Relaxed crystal structures

Ti6C3O4 (R-3m), relaxed in r2SCAN+rVV10:
{"group": "R-3m", "cell": {"a": 3.011, "c": 51.281}, "sites": [["Ti", "6c", 0, 0, 0.3109], ["Ti", "6c", 0, 0, 0.0754], ["Ti", "6c", 0, 0, 0.4571], ["C", "3a", 0, 0, 0], ["C", "6c", 0, 0, 0.2355], ["O", "6c", 0, 0, 0.3826], ["O", "6c", 0, 0, 0.1416]]}

Ti6C3O4 (R-3m), relaxed in r2SCAN:
{"group": "R-3m", "cell": {"a": 3.017, "c": 52.128}, "sites": [["Ti", "6c", 0, 0, 0.3113], ["Ti", "6c", 0, 0, 0.0744], ["Ti", "6c", 0, 0, 0.4553], ["C", "3a", 0, 0, 0], ["C", "6c", 0, 0, 0.2369], ["O", "6c", 0, 0, 0.382], ["O", "6c", 0, 0, 0.1396]]}

TiO (P-62m), relaxed in r2SCAN+rVV10:
{"group": "P-62m", "cell": {"a": 4.967, "c": 2.86}, "sites": [["Ti", "1a", 0, 0, 0], ["Ti", "2d", "1/3", "2/3", 0.5], ["O", "3f", 0.3946, 0, 0]]}

Ti2CO (R-3m), relaxed in r2SCAN+rVV10:
{"group": "R-3m", "cell": {"a": 3.02, "c": 15.081}, "sites": [["Ti", "6c", 0, 0, 0.2573], ["C", "3a", 0, 0, 0], ["O", "3b", 0, 0, 0.5]]}

Ti2CO (R-3m), relaxed in r2SCAN+rVV10:
{"group": "R-3m", "cell": {"a": 3.036, "c": 30.008}, "sites": [["Ti", "3a", 0, 0, 0], ["Ti", "3b", 0, 0, 0.5], ["Ti", "6c", 0, 0, 0.2539], ["C", "6c", 0, 0, 0.3762], ["O", "6c", 0, 0, 0.1249]]}

Ti5C3O2 (R-3m), relaxed in r2SCAN+rVV10:
{"group": "R-3m", "cell": {"a": 3.039, "c": 37.45}, "sites": [["Ti", "3a", 0, 0, 0], ["Ti", "6c", 0, 0, 0.3965], ["Ti", "6c", 0, 0, 0.197], ["C", "6c", 0, 0, 0.299], ["C", "3b", 0, 0, 0.5], ["O", "6c", 0, 0, 0.0996]]}

Ti2C (R-3m), relaxed in r2SCAN+rVV10:
{"group": "R-3m", "cell": {"a": 3.072, "c": 14.405}, "sites": [["Ti", "6c", 0, 0, 0.2544], ["C", "3a", 0, 0, 0]]}

Ti7C3O5 (P3m1), relaxed in r2SCAN+rVV10:
{"group": "P3m1", "cell": {"a": 3.02, "c": 19.496}, "sites": [["O", "1a", 0, 0, 0], ["Ti", "1b", "1/3", "2/3", 0.0482], ["C", "1c", "2/3", "1/3", 0.1157], ["Ti", "1a", 0, 0, 0.1746], ["O", "1b", "1/3", "2/3", 0.2432], ["Ti", "1c", "2/3", "1/3", 0.3139], ["C", "1a", 0, 0, 0.3727], ["Ti", "1b", "1/3", "2/3", 0.4315], ["O", "1c", "2/3", "1/3", 0.5015], ["Ti", "1a", 0, 0, 0.5715], ["C", "1b", "1/3", "2/3", 0.6302], ["Ti", "1c", "2/3", "1/3", 0.6888], ["O", "1a", 0, 0, 0.7605], ["Ti", "1b", "1/3", "2/3", 0.8285], ["O", "1c", "2/3", "1/3", 0.8698]]}

Ti7C4O4 (P3m1), relaxed in r2SCAN+rVV10:
{"group": "P3m1", "cell": {"a": 3.02, "c": 19.567}, "sites": [["O", "1a", 0, 0, 0], ["Ti", "1b", "1/3", "2/3", 0.0465], ["C", "1c", "2/3", "1/3", 0.1144], ["Ti", "1a", 0, 0, 0.1732], ["O", "1b", "1/3", "2/3", 0.2412], ["Ti", "1c", "2/3", "1/3", 0.3116], ["C", "1a", 0, 0, 0.3701], ["Ti", "1b", "1/3", "2/3", 0.4286], ["O", "1c", "2/3", "1/3", 0.499], ["Ti", "1a", 0, 0, 0.5678], ["C", "1b", "1/3", "2/3", 0.6253], ["Ti", "1c", "2/3", "1/3", 0.6923], ["C", "1a", 0, 0, 0.7555], ["Ti", "1b", "1/3", "2/3", 0.8222], ["O", "1c", "2/3", "1/3", 0.8685]]}

Ti7C4O4 (P-3m1), relaxed in r2SCAN+rVV10:
{"group": "P-3m1", "cell": {"a": 3.022, "c": 19.547}, "sites": [["Ti", "1a", 0, 0, 0], ["C", "2d", "1/3", "2/3", 0.0659], ["Ti", "2d", "2/3", "1/3", 0.1218], ["O", "2c", 0, 0, 0.1921], ["Ti", "2d", "1/3", "2/3", 0.261], ["C", "2d", "2/3", "1/3", 0.3197], ["Ti", "2c", 0, 0, 0.3876], ["O", "2d", "1/3", "2/3", 0.4343]]}

Ti6C3O4 (C2/m), relaxed in r2SCAN+rVV10:
{"group": "C2/m", "cell": {"a": 12.948, "b": 2.992, "c": 7.396, "beta": 111.91}, "sites": [["Ti", "4i", 0.7044, 0, 0.1518], ["Ti", "4i", 0.1452, 0, 0.4391], ["Ti", "4i", 0.4328, 0, 0.2888], ["O", "4i", 0.5739, 0, 0.2253], ["O", "4i", 0.1503, 0, 0.9302], ["C", "2c", 0, 0, 0.5], ["C", "4i", 0.2826, 0, 0.3477]]}

Ti6C3O4 (C2/m), relaxed in r2SCAN+rVV10:
{"group": "C2/m", "cell": {"a": 10.006, "b": 3.012, "c": 8.886, "beta": 94.01}, "sites": [["Ti", "4i", 0.5781, 0, 0.2832], ["Ti", "4i", 0.2971, 0, 0.1473], ["Ti", "4i", 0.8584, 0, 0.4331], ["O", "4i", 0.67, 0, 0.0799], ["O", "4i", 0.9346, 0, 0.2057], ["C", "4i", 0.2177, 0, 0.3504], ["C", "2d", 0, 0.5, 0.5]]}
